Relaxed structures from a DFT study of the reaction H* + Br* → HBr(g) (recombinative desorption) at neighbouring atoms of two dimers in one row (Si-H and Ge-Br) on otherwise H-covered Si(001)-2×1

They can include metastable forms and reference structures, such as a clean host or a free molecule. Learned potentials proposed many of the starting structures, and made any amorphous part.

A slab (BrGeH47Si111), relaxed in r2SCAN+rVV10 with the first 64 atoms held:
160
Lattice="15.3748 0 0 0 15.3748 0 0 0 25" pbc="T T F"
H 1.922 0.789 6
H 5.766 0.789 6
H 9.609 0.789 6
H 13.453 0.789 6
H 1.922 3.055 6
H 5.766 3.055 6
H 9.609 3.055 6
H 13.453 3.055 6
H 1.922 4.633 6
H 5.766 4.633 6
H 9.609 4.633 6
H 13.453 4.633 6
H 1.922 6.899 6
H 5.766 6.899 6
H 9.609 6.899 6
H 13.453 6.899 6
H 1.922 8.476 6
H 5.766 8.476 6
H 9.609 8.476 6
H 13.453 8.476 6
H 1.922 10.742 6
H 5.766 10.742 6
H 9.609 10.742 6
H 13.453 10.742 6
H 1.922 12.32 6
H 5.766 12.32 6
H 9.609 12.32 6
H 13.453 12.32 6
H 1.922 14.586 6
H 5.766 14.586 6
H 9.609 14.586 6
H 13.453 14.586 6
Si 1.922 1.922 6.968
Si 5.766 1.922 6.968
Si 9.609 1.922 6.968
Si 13.453 1.922 6.968
Si 1.922 5.766 6.968
Si 5.766 5.766 6.968
Si 9.609 5.766 6.968
Si 13.453 5.766 6.968
Si 1.922 9.609 6.968
Si 5.766 9.609 6.968
Si 9.609 9.609 6.968
Si 13.453 9.609 6.968
Si 1.922 13.453 6.968
Si 5.766 13.453 6.968
Si 9.609 13.453 6.968
Si 13.453 13.453 6.968
Si 0 1.922 8.327
Si 3.844 1.922 8.327
Si 7.687 1.922 8.327
Si 11.531 1.922 8.327
Si 0 5.766 8.327
Si 3.844 5.766 8.327
Si 7.687 5.766 8.327
Si 11.531 5.766 8.327
Si 0 9.609 8.327
Si 3.844 9.609 8.327
Si 7.687 9.609 8.327
Si 11.531 9.609 8.327
Si 0 13.453 8.327
Si 3.844 13.453 8.327
Si 7.687 13.453 8.327
Si 11.531 13.453 8.327
Si 3.874 0.001 9.682
Si 7.655 -0.001 9.685
Si 11.566 0 9.683
Si 15.343 0 9.683
Si 3.876 3.844 9.684
Si 7.654 3.844 9.684
Si 11.565 3.844 9.684
Si 15.342 3.844 9.684
Si 3.874 7.686 9.682
Si 7.655 7.688 9.685
Si 11.566 7.687 9.683
Si 15.343 7.687 9.683
Si 3.876 11.531 9.684
Si 7.654 11.531 9.685
Si 11.563 11.531 9.686
Si 15.342 11.531 9.685
Si 1.922 0 10.959
Si 9.612 0.001 10.958
Si 1.922 3.844 10.958
Si 9.61 3.844 10.957
Si 1.922 7.687 10.959
Si 9.612 7.686 10.958
Si 1.921 11.531 10.96
Si 9.608 11.531 10.961
Si 5.762 0.004 11.122
Si 13.455 0.002 11.124
Si 5.765 3.844 11.126
Si 13.453 3.844 11.127
Si 5.762 7.683 11.122
Si 13.455 7.685 11.124
Si 5.765 11.531 11.126
Si 13.453 11.531 11.128
Si 1.922 1.922 12.274
Si 9.61 1.923 12.275
Si 1.922 5.765 12.274
Si 9.61 5.765 12.274
Si 1.922 9.609 12.275
Si 9.614 9.608 12.277
Si 1.922 13.453 12.276
Si 9.614 13.453 12.277
Si 5.764 1.923 12.528
Si 13.454 1.922 12.528
Si 5.764 5.764 12.528
Si 13.453 5.765 12.528
Si 5.752 9.604 12.521
Si 13.457 9.606 12.526
Si 5.752 13.458 12.521
Si 13.457 13.457 12.526
Si 7.782 9.561 13.748
Si 7.782 13.501 13.748
Si 0.11 1.922 13.768
Si 3.733 1.922 13.769
Si 7.797 1.927 13.767
Si 11.422 1.922 13.768
Si 0.11 5.766 13.768
Si 3.733 5.766 13.769
Si 7.797 5.761 13.767
Si 11.422 5.765 13.768
Si 0.111 9.609 13.768
Si 3.731 9.61 13.773
Si 11.43 9.603 13.772
Si 0.111 13.453 13.769
Si 3.731 13.453 13.773
Si 11.43 13.46 13.772
Ge 8.417 11.531 14.948
Si 0.718 0.001 14.989
Si 3.126 0.001 14.991
Si 8.404 0.015 14.998
Si 10.813 0.004 14.994
Si 0.717 3.844 14.987
Si 3.126 3.844 14.988
Si 8.406 3.844 14.988
Si 10.814 3.844 14.988
Si 0.718 7.687 14.988
Si 3.126 7.686 14.991
Si 8.404 7.672 14.998
Si 10.812 7.684 14.994
Si 0.719 11.531 14.988
Si 3.128 11.531 14.996
Si 10.87 11.531 14.995
H 0.18 0.001 16.381
H 3.662 0.003 16.384
H 7.858 0.003 16.385
H 11.35 0.005 16.386
H 0.181 3.844 16.381
H 3.662 3.844 16.382
H 7.869 3.844 16.381
H 11.35 3.844 16.381
H 0.18 7.686 16.381
H 3.662 7.686 16.383
H 7.858 7.683 16.385
H 11.35 7.683 16.386
H 0.179 11.53 16.38
H 3.661 11.531 16.388
H 11.359 11.531 16.403
Br 7.521 11.53 17.12
